Relaxed structures from a DFT study of Cr on Al's site at the antiphase boundary on (110) in NiAl (Pm-3m)

They can include metastable forms and reference structures, such as a clean host or a free molecule. Learned potentials proposed many of the starting structures, and made any amorphous part.

A guest at one site (Al71CrNi72, net moment 3.9 μB), relaxed in r2SCAN:
144
Lattice="0 8.1003 0 -8.5917 0 0 -1.4319 -2.842 24.3886" pbc="T T T"
Al -4.297 0.416 0.949
Al -1.441 0.416 0.949
Ni -8.622 2.441 0.921
Ni -5.707 2.441 0.919
Al -4.297 4.467 0.949
Al -1.441 4.467 0.949
Ni -2.869 6.492 0.947
Al -7.165 0.438 0.974
Ni -2.869 2.442 0.958
Al -7.165 4.445 0.974
Ni -8.596 6.492 0.955
Ni -5.734 6.492 0.955
Ni -8.624 0.383 2.98
Ni -5.705 0.381 2.979
Ni -2.869 0.419 2.98
Cr -7.165 2.442 2.98
Al -4.324 2.442 2.978
Al -1.413 2.442 2.978
Ni -8.624 4.499 2.981
Ni -5.706 4.497 2.98
Ni -2.869 4.462 2.979
Al -7.165 6.492 2.98
Al -4.288 6.491 2.979
Al -1.449 6.492 2.979
Al -7.165 0.446 4.987
Al -4.297 0.424 5.012
Al -1.441 0.425 5.012
Ni -2.869 2.449 4.996
Ni -8.625 2.452 5.036
Ni -5.704 2.451 5.034
Al -7.165 4.454 4.988
Al -4.296 4.475 5.013
Al -1.442 4.475 5.012
Ni -8.597 6.5 5.001
Ni -5.733 6.5 5.001
Ni -2.869 6.5 5.009
Ni -8.595 0.432 7.038
Ni -5.735 0.432 7.038
Ni -2.87 0.431 7.046
Al -7.165 2.454 7.029
Al -4.296 2.454 7.034
Al -1.442 2.454 7.034
Ni -8.595 4.489 7.038
Ni -5.735 4.489 7.039
Ni -2.869 4.489 7.047
Al -7.165 6.504 7.019
Al -4.302 6.504 7.028
Al -1.436 6.504 7.029
Ni -8.596 6.481 9.048
Ni -5.735 6.481 9.048
Al -7.165 0.405 9.066
Al -4.303 0.405 9.068
Al -1.435 0.406 9.067
Ni -8.597 2.431 9.056
Ni -5.733 2.431 9.056
Ni -2.869 2.431 9.054
Al -7.165 4.457 9.066
Al -4.303 4.457 9.068
Al -1.436 4.457 9.068
Ni -2.869 6.481 9.055
Al -7.165 2.428 11.039
Al -4.301 2.428 11.04
Al -1.437 2.429 11.04
Al -7.165 6.478 11.037
Al -4.302 6.479 11.038
Al -1.436 6.479 11.038
Ni -8.596 0.397 11.074
Ni -5.735 0.397 11.074
Ni -2.868 0.398 11.072
Ni -8.596 4.447 11.074
Ni -5.733 4.447 11.074
Ni -2.869 4.447 11.073
Ni -7.164 -0.378 13.197
Ni -4.3 -0.377 13.197
Ni -1.438 -0.378 13.198
Al -8.596 1.642 13.234
Al -5.732 1.642 13.234
Al -2.868 1.642 13.233
Ni -7.165 3.673 13.198
Ni -4.3 3.673 13.199
Ni -1.437 3.673 13.199
Al -8.596 5.692 13.233
Al -5.731 5.692 13.233
Al -2.869 5.691 13.233
Al -8.596 -0.386 15.204
Al -5.732 -0.386 15.205
Al -2.869 -0.386 15.204
Ni -7.164 1.639 15.22
Ni -4.3 1.639 15.219
Ni -1.437 1.639 15.22
Al -8.596 3.664 15.205
Al -5.732 3.664 15.206
Al -2.869 3.664 15.206
Ni -7.164 5.69 15.219
Ni -4.3 5.689 15.22
Ni -1.437 5.69 15.219
Ni -7.165 -0.414 17.229
Ni -4.3 -0.415 17.23
Ni -1.436 -0.415 17.229
Al -8.596 1.617 17.245
Al -5.732 1.617 17.245
Al -2.869 1.617 17.246
Ni -7.163 3.636 17.233
Ni -4.3 3.636 17.234
Ni -1.436 3.635 17.232
Al -8.596 5.666 17.244
Al -5.732 5.667 17.245
Al -2.869 5.667 17.245
Al -8.596 -0.404 19.259
Al -5.732 -0.404 19.259
Al -2.868 -0.404 19.259
Ni -7.165 1.622 19.27
Ni -4.301 1.622 19.272
Ni -1.436 1.622 19.27
Al -8.596 3.646 19.263
Al -5.734 3.647 19.263
Al -2.867 3.647 19.263
Ni -7.165 5.672 19.27
Ni -4.3 5.672 19.272
Ni -1.436 5.671 19.269
Al -8.597 -2.423 21.292
Al -5.734 -2.423 21.29
Al -2.867 -2.423 21.29
Ni -7.166 -0.396 21.283
Ni -4.301 -0.396 21.287
Ni -1.436 -0.396 21.283
Al -8.597 1.628 21.292
Al -5.735 1.628 21.29
Al -2.867 1.628 21.29
Ni -7.167 3.655 21.295
Ni -4.301 3.654 21.287
Ni -1.435 3.655 21.294
Ni -7.166 -2.428 23.316
Ni -4.301 -2.428 23.307
Ni -1.435 -2.428 23.315
Al -8.597 -0.399 23.311
Al -5.728 -0.399 23.308
Al -2.873 -0.399 23.308
Ni -7.167 1.63 23.316
Ni -4.3 1.629 23.307
Ni -1.434 1.63 23.316
Al -8.597 3.651 23.324
Al -5.734 3.651 23.314
Al -2.868 3.651 23.314

A guest at one site (Al71CrNi72, net moment 3.9 μB), relaxed in r2SCAN:
144
Lattice="0 8.1003 0 -8.5917 0 0 -1.4319 -2.842 24.3886" pbc="T T T"
Al -7.164 0.415 0.952
Al -4.3 0.416 0.953
Al -1.437 0.415 0.953
Ni -8.597 2.44 0.953
Ni -5.733 2.44 0.953
Ni -2.868 2.441 0.956
Al -7.165 4.466 0.954
Al -4.301 4.465 0.954
Al -1.437 4.466 0.954
Ni -8.597 6.49 0.956
Ni -5.732 6.49 0.956
Ni -2.869 6.491 0.958
Ni -8.597 0.411 2.975
Ni -5.733 0.411 2.976
Ni -2.868 0.41 2.979
Al -7.164 2.438 2.976
Al -4.301 2.437 2.977
Al -1.437 2.437 2.977
Ni -8.597 4.462 2.98
Ni -5.732 4.462 2.981
Ni -2.869 4.461 2.98
Al -7.164 6.487 2.98
Al -4.302 6.487 2.98
Al -1.435 6.487 2.98
Al -7.165 0.415 5.004
Al -4.302 0.415 5.006
Al -1.436 0.415 5.006
Ni -8.597 2.441 4.993
Ni -5.732 2.441 4.993
Ni -2.869 2.44 4.998
Al -7.165 4.466 5.008
Al -4.303 4.465 5.01
Al -1.436 4.465 5.01
Ni -8.596 6.492 5.005
Ni -5.734 6.492 5.005
Ni -2.869 6.489 4.996
Ni -8.593 0.413 7.037
Ni -5.738 0.413 7.038
Ni -2.87 0.42 7.034
Al -7.165 2.436 7.011
Al -4.299 2.439 7.02
Al -1.439 2.439 7.02
Ni -8.59 4.471 7.048
Ni -5.741 4.471 7.048
Ni -2.869 4.469 7.038
Al -7.165 6.489 7.033
Al -4.301 6.487 7.02
Al -1.438 6.488 7.021
Ni -8.596 2.416 9.014
Ni -5.733 2.415 9.014
Ni -8.602 6.463 9.045
Ni -5.73 6.463 9.045
Ni -2.87 6.462 9.038
Al -7.165 0.407 9.094
Al -4.3 0.391 9.059
Al -1.439 0.392 9.059
Ni -2.87 2.416 9.056
Al -7.165 4.421 9.095
Al -4.302 4.438 9.065
Al -1.437 4.438 9.065
Al -4.333 2.419 11.028
Al -1.406 2.419 11.027
Al -7.166 6.472 11.031
Al -4.285 6.463 11.035
Al -1.454 6.464 11.036
Ni -8.641 0.347 11.079
Ni -5.689 0.346 11.079
Ni -2.869 0.396 11.069
Cr -7.165 2.389 11.113
Ni -2.87 4.431 11.074
Ni -8.606 4.465 11.086
Ni -5.727 4.464 11.086
Ni -7.165 -0.353 13.183
Ni -4.282 -0.373 13.206
Ni -1.455 -0.373 13.207
Al -8.591 1.654 13.224
Al -5.738 1.653 13.223
Al -2.868 1.662 13.22
Ni -7.164 3.73 13.235
Ni -4.32 3.682 13.187
Ni -1.418 3.683 13.187
Al -8.599 5.724 13.238
Al -5.729 5.724 13.238
Al -2.868 5.688 13.237
Al -8.597 -0.369 15.203
Al -5.731 -0.369 15.202
Al -2.868 -0.368 15.212
Ni -7.164 1.652 15.229
Ni -4.306 1.657 15.208
Ni -1.431 1.657 15.209
Al -8.6 3.681 15.213
Al -5.729 3.681 15.214
Al -2.868 3.676 15.197
Ni -7.164 5.706 15.225
Ni -4.297 5.704 15.222
Ni -1.439 5.704 15.222
Ni -7.164 -0.406 17.228
Ni -4.299 -0.4 17.234
Ni -1.437 -0.401 17.235
Al -8.599 1.628 17.246
Al -5.73 1.628 17.246
Al -2.869 1.631 17.239
Ni -7.164 3.646 17.237
Ni -4.298 3.649 17.23
Ni -1.438 3.649 17.231
Al -8.597 5.68 17.248
Al -5.731 5.68 17.248
Al -2.869 5.679 17.248
Al -8.595 -0.394 19.262
Al -5.733 -0.394 19.262
Al -2.868 -0.394 19.263
Ni -7.164 1.633 19.269
Ni -4.299 1.631 19.272
Ni -1.438 1.631 19.271
Al -8.598 3.656 19.263
Al -5.731 3.656 19.263
Al -2.868 3.656 19.262
Ni -7.165 5.682 19.272
Ni -4.3 5.682 19.274
Ni -1.437 5.682 19.273
Al -8.596 -2.417 21.292
Al -5.733 -2.417 21.292
Al -2.869 -2.417 21.292
Ni -7.164 -0.389 21.289
Ni -4.301 -0.391 21.289
Ni -1.437 -0.39 21.29
Al -8.596 1.634 21.291
Al -5.733 1.633 21.291
Al -2.868 1.633 21.292
Ni -7.164 3.661 21.29
Ni -4.3 3.659 21.29
Ni -1.437 3.66 21.29
Ni -7.164 -2.423 23.314
Ni -4.301 -2.422 23.314
Ni -1.437 -2.422 23.315
Al -8.596 -0.397 23.316
Al -5.732 -0.397 23.316
Al -2.869 -0.396 23.316
Ni -7.164 1.628 23.315
Ni -4.3 1.628 23.314
Ni -1.436 1.628 23.315
Al -8.597 3.653 23.316
Al -5.732 3.653 23.317
Al -2.869 3.653 23.317

A guest at one site (Al71CrNi72, net moment 3.9 μB), relaxed in r2SCAN:
144
Lattice="0 8.1003 0 -8.5917 0 0 -1.4319 -2.842 24.3886" pbc="T T T"
Al -7.165 0.419 0.95
Al -4.3 0.419 0.95
Al -1.437 0.419 0.95
Ni -8.596 2.444 0.955
Ni -5.733 2.443 0.955
Ni -2.869 2.445 0.957
Al -7.165 4.469 0.954
Al -4.303 4.469 0.954
Al -1.435 4.469 0.954
Ni -8.596 6.494 0.956
Ni -5.734 6.494 0.956
Ni -2.868 6.494 0.958
Ni -8.596 0.417 2.972
Ni -5.734 0.417 2.973
Ni -2.869 0.418 2.978
Al -7.165 2.445 2.979
Al -4.303 2.444 2.976
Al -1.434 2.444 2.976
Ni -8.595 4.468 2.983
Ni -5.735 4.468 2.983
Ni -2.869 4.468 2.977
Al -7.165 6.493 2.98
Al -4.303 6.494 2.977
Al -1.435 6.494 2.977
Al -7.165 0.427 5.003
Al -4.298 0.426 5
Al -1.44 0.425 5
Ni -8.596 2.455 4.999
Ni -5.734 2.455 4.999
Ni -2.869 2.453 4.989
Al -7.165 4.476 5.015
Al -4.302 4.476 5.005
Al -1.436 4.476 5.006
Ni -8.595 6.5 5.001
Ni -5.735 6.5 5.002
Ni -2.87 6.497 4.991
Ni -8.618 0.434 7.013
Ni -5.712 0.434 7.012
Ni -2.87 0.432 7.04
Al -7.165 2.434 7.039
Al -4.296 2.453 7.018
Al -1.442 2.453 7.019
Ni -8.597 4.484 7.041
Ni -5.733 4.484 7.04
Ni -2.869 4.484 7.031
Al -7.165 6.522 7.045
Al -4.297 6.502 7.02
Al -1.441 6.502 7.019
Ni -8.619 2.456 9.045
Ni -5.712 2.455 9.045
Ni -8.622 6.447 9.05
Ni -5.708 6.446 9.05
Ni -2.869 6.48 9.049
Cr -7.165 0.403 9.071
Al -4.322 0.402 9.064
Al -1.416 0.402 9.064
Ni -2.87 2.424 9.05
Al -7.165 4.452 9.065
Al -4.29 4.451 9.066
Al -1.449 4.451 9.066
Al -7.166 2.405 11.018
Al -4.298 2.427 11.039
Al -1.441 2.427 11.04
Al -7.165 6.493 11.015
Al -4.295 6.473 11.042
Al -1.444 6.473 11.042
Ni -8.624 0.388 11.105
Ni -5.707 0.388 11.102
Ni -2.869 0.396 11.07
Ni -8.596 4.443 11.074
Ni -5.735 4.443 11.073
Ni -2.869 4.444 11.083
Ni -7.164 -0.374 13.196
Ni -4.302 -0.382 13.205
Ni -1.437 -0.382 13.206
Al -8.6 1.643 13.241
Al -5.728 1.643 13.24
Al -2.868 1.637 13.236
Ni -7.165 3.667 13.191
Ni -4.3 3.673 13.198
Ni -1.438 3.672 13.199
Al -8.592 5.693 13.228
Al -5.737 5.692 13.228
Al -2.868 5.691 13.242
Al -8.596 -0.386 15.207
Al -5.733 -0.386 15.207
Al -2.868 -0.386 15.21
Ni -7.164 1.64 15.222
Ni -4.299 1.64 15.224
Ni -1.437 1.64 15.225
Al -8.595 3.665 15.205
Al -5.733 3.665 15.205
Al -2.869 3.665 15.208
Ni -7.164 5.688 15.221
Ni -4.305 5.689 15.221
Ni -1.432 5.69 15.221
Ni -7.164 -0.413 17.233
Ni -4.3 -0.414 17.235
Ni -1.436 -0.414 17.236
Al -8.597 1.618 17.247
Al -5.732 1.618 17.247
Al -2.869 1.619 17.248
Ni -7.164 3.637 17.233
Ni -4.301 3.638 17.233
Ni -1.434 3.638 17.232
Al -8.596 5.668 17.247
Al -5.733 5.668 17.247
Al -2.868 5.668 17.245
Al -8.596 -0.403 19.264
Al -5.732 -0.402 19.264
Al -2.869 -0.402 19.264
Ni -7.165 1.623 19.271
Ni -4.3 1.623 19.274
Ni -1.436 1.622 19.273
Al -8.596 3.648 19.263
Al -5.732 3.648 19.263
Al -2.868 3.648 19.262
Ni -7.164 5.673 19.272
Ni -4.3 5.673 19.271
Ni -1.437 5.673 19.271
Al -8.596 -2.421 21.292
Al -5.733 -2.421 21.292
Al -2.869 -2.421 21.292
Ni -7.165 -0.395 21.29
Ni -4.3 -0.395 21.291
Ni -1.437 -0.395 21.29
Al -8.596 1.629 21.293
Al -5.733 1.629 21.293
Al -2.869 1.629 21.294
Ni -7.164 3.656 21.29
Ni -4.3 3.655 21.291
Ni -1.438 3.656 21.29
Ni -7.165 -2.422 23.313
Ni -4.3 -2.423 23.312
Ni -1.436 -2.422 23.312
Al -8.596 -0.397 23.316
Al -5.733 -0.398 23.317
Al -2.869 -0.397 23.317
Ni -7.163 1.628 23.315
Ni -4.3 1.628 23.317
Ni -1.437 1.628 23.316
Al -8.596 3.653 23.316
Al -5.733 3.653 23.318
Al -2.869 3.653 23.318

A guest at one site (Al71CrNi72, net moment 4.2 μB), relaxed in r2SCAN:
144
Lattice="0 8.1003 0 -8.5917 0 0 -1.4319 -2.842 24.3886" pbc="T T T"
Ni -8.596 2.442 0.949
Ni -5.734 2.443 0.949
Al -7.165 0.416 0.953
Al -4.303 0.417 0.95
Al -1.436 0.417 0.95
Ni -2.869 2.443 0.952
Al -7.165 4.469 0.952
Al -4.303 4.469 0.95
Al -1.436 4.469 0.95
Ni -8.595 6.492 0.96
Ni -5.735 6.492 0.961
Ni -2.869 6.493 0.954
Ni -8.596 0.414 2.979
Ni -5.735 0.414 2.98
Ni -2.87 0.412 2.972
Al -7.165 2.444 2.974
Al -4.295 2.444 2.967
Al -1.443 2.443 2.967
Ni -8.596 4.47 2.978
Ni -5.735 4.47 2.978
Ni -2.869 4.472 2.972
Al -7.165 6.494 2.986
Al -4.303 6.493 2.976
Al -1.435 6.494 2.977
Al -7.166 0.447 5.027
Al -4.297 0.425 5.005
Al -1.442 0.425 5.004
Ni -8.629 2.451 4.959
Ni -5.701 2.451 4.959
Ni -2.87 2.451 4.998
Al -7.166 4.454 5.027
Al -4.298 4.476 5.003
Al -1.441 4.477 5.004
Ni -8.595 6.503 5
Ni -5.735 6.502 5
Ni -2.869 6.501 4.989
Ni -8.625 0.404 7.042
Ni -5.706 0.403 7.042
Ni -2.87 0.44 7.041
Cr -7.166 2.453 7.014
Al -4.324 2.454 7.024
Al -1.415 2.455 7.023
Ni -8.626 4.517 7.04
Ni -5.707 4.516 7.039
Ni -2.87 4.483 7.04
Al -7.165 6.504 7.026
Al -4.289 6.505 7.025
Al -1.45 6.505 7.025
Al -7.165 0.425 9.048
Ni -2.869 2.431 9.049
Al -7.165 4.435 9.044
Al -4.297 0.405 9.072
Al -1.442 0.405 9.073
Ni -8.62 2.428 9.08
Ni -5.711 2.428 9.078
Al -4.298 4.455 9.071
Al -1.44 4.455 9.07
Ni -8.597 6.481 9.052
Ni -5.735 6.48 9.052
Ni -2.87 6.48 9.062
Al -7.165 2.429 11.041
Al -4.297 2.429 11.046
Al -1.442 2.428 11.046
Al -7.165 6.479 11.033
Al -4.304 6.478 11.042
Al -1.434 6.479 11.042
Ni -8.593 0.395 11.074
Ni -5.735 0.395 11.074
Ni -2.87 0.393 11.082
Ni -8.594 4.45 11.071
Ni -5.735 4.45 11.071
Ni -2.868 4.45 11.08
Ni -7.164 -0.378 13.2
Ni -4.303 -0.378 13.203
Ni -1.434 -0.378 13.202
Al -8.596 1.64 13.236
Al -5.731 1.64 13.235
Al -2.868 1.641 13.238
Ni -7.164 3.671 13.199
Ni -4.301 3.673 13.201
Ni -1.435 3.673 13.202
Al -8.594 5.691 13.232
Al -5.733 5.691 13.233
Al -2.867 5.692 13.237
Al -8.595 -0.386 15.207
Al -5.733 -0.387 15.207
Al -2.868 -0.387 15.207
Ni -7.163 1.639 15.221
Ni -4.3 1.638 15.223
Ni -1.436 1.638 15.223
Al -8.595 3.663 15.206
Al -5.732 3.664 15.206
Al -2.868 3.664 15.207
Ni -7.164 5.69 15.22
Ni -4.301 5.689 15.22
Ni -1.434 5.689 15.22
Ni -7.163 -0.417 17.234
Ni -4.3 -0.416 17.232
Ni -1.436 -0.416 17.233
Al -8.595 1.615 17.247
Al -5.732 1.616 17.247
Al -2.868 1.616 17.247
Ni -7.164 3.634 17.233
Ni -4.3 3.634 17.233
Ni -1.435 3.634 17.233
Al -8.596 5.666 17.246
Al -5.732 5.665 17.246
Al -2.868 5.665 17.245
Al -8.596 -0.404 19.262
Al -5.732 -0.404 19.263
Al -2.868 -0.404 19.262
Ni -7.164 1.621 19.272
Ni -4.3 1.621 19.273
Ni -1.436 1.621 19.272
Al -8.596 3.646 19.263
Al -5.732 3.646 19.263
Al -2.868 3.646 19.263
Ni -7.164 5.671 19.271
Ni -4.3 5.672 19.272
Ni -1.437 5.671 19.271
Al -8.596 -2.423 21.291
Al -5.733 -2.422 21.292
Al -2.868 -2.422 21.292
Ni -7.165 -0.395 21.287
Ni -4.3 -0.396 21.288
Ni -1.436 -0.395 21.287
Al -8.597 1.628 21.292
Al -5.733 1.628 21.292
Al -2.869 1.628 21.292
Ni -7.164 3.655 21.29
Ni -4.3 3.655 21.293
Ni -1.437 3.655 21.29
Ni -7.165 -2.424 23.314
Ni -4.3 -2.424 23.314
Ni -1.436 -2.424 23.314
Al -8.597 -0.398 23.313
Al -5.733 -0.399 23.313
Al -2.868 -0.398 23.313
Ni -7.165 1.626 23.314
Ni -4.301 1.627 23.314
Ni -1.436 1.627 23.314
Al -8.597 3.652 23.317
Al -5.734 3.652 23.318
Al -2.867 3.652 23.317

A guest at one site (Al71CrNi72, net moment 4.1 μB), relaxed in r2SCAN:
144
Lattice="0 8.1003 0 -8.5917 0 0 -1.4319 -2.842 24.3886" pbc="T T T"
Cr -7.165 0.418 0.954
Al -4.324 0.418 0.954
Al -1.414 0.418 0.954
Ni -2.869 2.44 0.956
Ni -8.625 2.477 0.955
Ni -5.705 2.475 0.955
Al -7.165 4.468 0.954
Al -4.288 4.468 0.954
Al -1.449 4.469 0.954
Ni -8.624 6.461 0.956
Ni -5.705 6.46 0.955
Ni -2.869 6.497 0.956
Ni -8.624 0.415 3.017
Ni -5.705 0.415 3.015
Ni -2.869 0.415 2.979
Al -7.164 2.42 2.958
Al -4.297 2.442 2.983
Al -1.441 2.442 2.983
Ni -8.596 4.465 2.981
Ni -5.734 4.465 2.981
Ni -2.869 4.465 2.99
Al -7.164 6.514 2.959
Al -4.297 6.491 2.983
Al -1.441 6.492 2.983
Al -7.165 0.423 5.013
Al -4.297 0.423 5.017
Al -1.442 0.423 5.018
Ni -8.594 2.452 4.999
Ni -5.735 2.452 4.999
Ni -2.868 2.451 5.007
Al -7.165 4.473 5.001
Al -4.302 4.473 5.011
Al -1.436 4.473 5.011
Ni -8.594 6.494 4.999
Ni -5.735 6.495 4.999
Ni -2.869 6.494 5.006
Ni -8.597 0.435 7.046
Ni -5.734 0.434 7.046
Ni -2.869 0.434 7.042
Al -7.165 2.454 7.026
Al -4.303 2.453 7.028
Al -1.435 2.453 7.027
Ni -8.595 4.485 7.034
Ni -5.735 4.484 7.034
Ni -2.87 4.484 7.041
Al -7.165 6.502 7.025
Al -4.303 6.503 7.027
Al -1.435 6.503 7.027
Al -7.165 0.405 9.069
Al -4.302 0.405 9.069
Al -1.437 0.405 9.069
Ni -8.597 2.43 9.052
Ni -5.734 2.43 9.053
Ni -2.87 2.43 9.052
Al -7.165 4.455 9.065
Al -4.303 4.455 9.065
Al -1.435 4.455 9.064
Ni -8.597 6.48 9.052
Ni -5.734 6.48 9.051
Ni -2.869 6.481 9.051
Al -7.165 2.429 11.038
Al -4.302 2.428 11.039
Al -1.438 2.428 11.038
Al -7.165 6.477 11.038
Al -4.301 6.478 11.037
Al -1.437 6.479 11.037
Ni -8.595 0.396 11.076
Ni -5.733 0.396 11.076
Ni -2.87 0.397 11.075
Ni -8.598 4.446 11.072
Ni -5.732 4.447 11.073
Ni -2.869 4.447 11.07
Ni -7.165 -0.379 13.199
Ni -4.3 -0.378 13.198
Ni -1.437 -0.379 13.198
Al -8.596 1.641 13.234
Al -5.732 1.641 13.234
Al -2.868 1.641 13.234
Ni -7.164 3.673 13.196
Ni -4.301 3.673 13.198
Ni -1.437 3.672 13.197
Al -8.596 5.691 13.232
Al -5.732 5.691 13.233
Al -2.868 5.691 13.232
Al -8.596 -0.386 15.204
Al -5.732 -0.387 15.205
Al -2.868 -0.387 15.205
Ni -7.164 1.639 15.22
Ni -4.3 1.639 15.222
Ni -1.437 1.639 15.22
Al -8.596 3.664 15.204
Al -5.733 3.664 15.205
Al -2.868 3.664 15.205
Ni -7.165 5.69 15.217
Ni -4.3 5.689 15.217
Ni -1.436 5.689 15.217
Ni -7.164 -0.415 17.231
Ni -4.3 -0.415 17.232
Ni -1.436 -0.415 17.231
Al -8.596 1.616 17.246
Al -5.734 1.617 17.246
Al -2.867 1.617 17.246
Ni -7.165 3.635 17.231
Ni -4.3 3.635 17.232
Ni -1.435 3.635 17.231
Al -8.596 5.667 17.242
Al -5.732 5.667 17.242
Al -2.868 5.667 17.242
Al -8.596 -0.402 19.262
Al -5.734 -0.403 19.26
Al -2.867 -0.403 19.26
Ni -7.167 1.622 19.276
Ni -4.3 1.623 19.269
Ni -1.435 1.622 19.275
Al -8.596 3.646 19.263
Al -5.734 3.647 19.26
Al -2.867 3.647 19.26
Ni -7.166 5.672 19.264
Ni -4.3 5.673 19.268
Ni -1.436 5.672 19.265
Al -8.597 -2.421 21.287
Al -5.728 -2.421 21.282
Al -2.873 -2.421 21.283
Ni -7.167 -0.391 21.29
Ni -4.3 -0.391 21.283
Ni -1.435 -0.391 21.291
Al -8.597 1.629 21.299
Al -5.734 1.629 21.289
Al -2.867 1.629 21.289
Ni -7.166 3.653 21.291
Ni -4.302 3.652 21.283
Ni -1.435 3.652 21.291
Ni -7.137 -2.422 23.279
Ni -4.3 -2.422 23.316
Ni -1.464 -2.422 23.281
Al -8.597 -0.419 23.336
Al -5.729 -0.397 23.312
Al -2.873 -0.397 23.312
Ni -7.165 1.628 23.314
Ni -4.3 1.628 23.304
Ni -1.435 1.628 23.315
Al -8.597 3.675 23.337
Al -5.729 3.653 23.312
Al -2.873 3.653 23.312
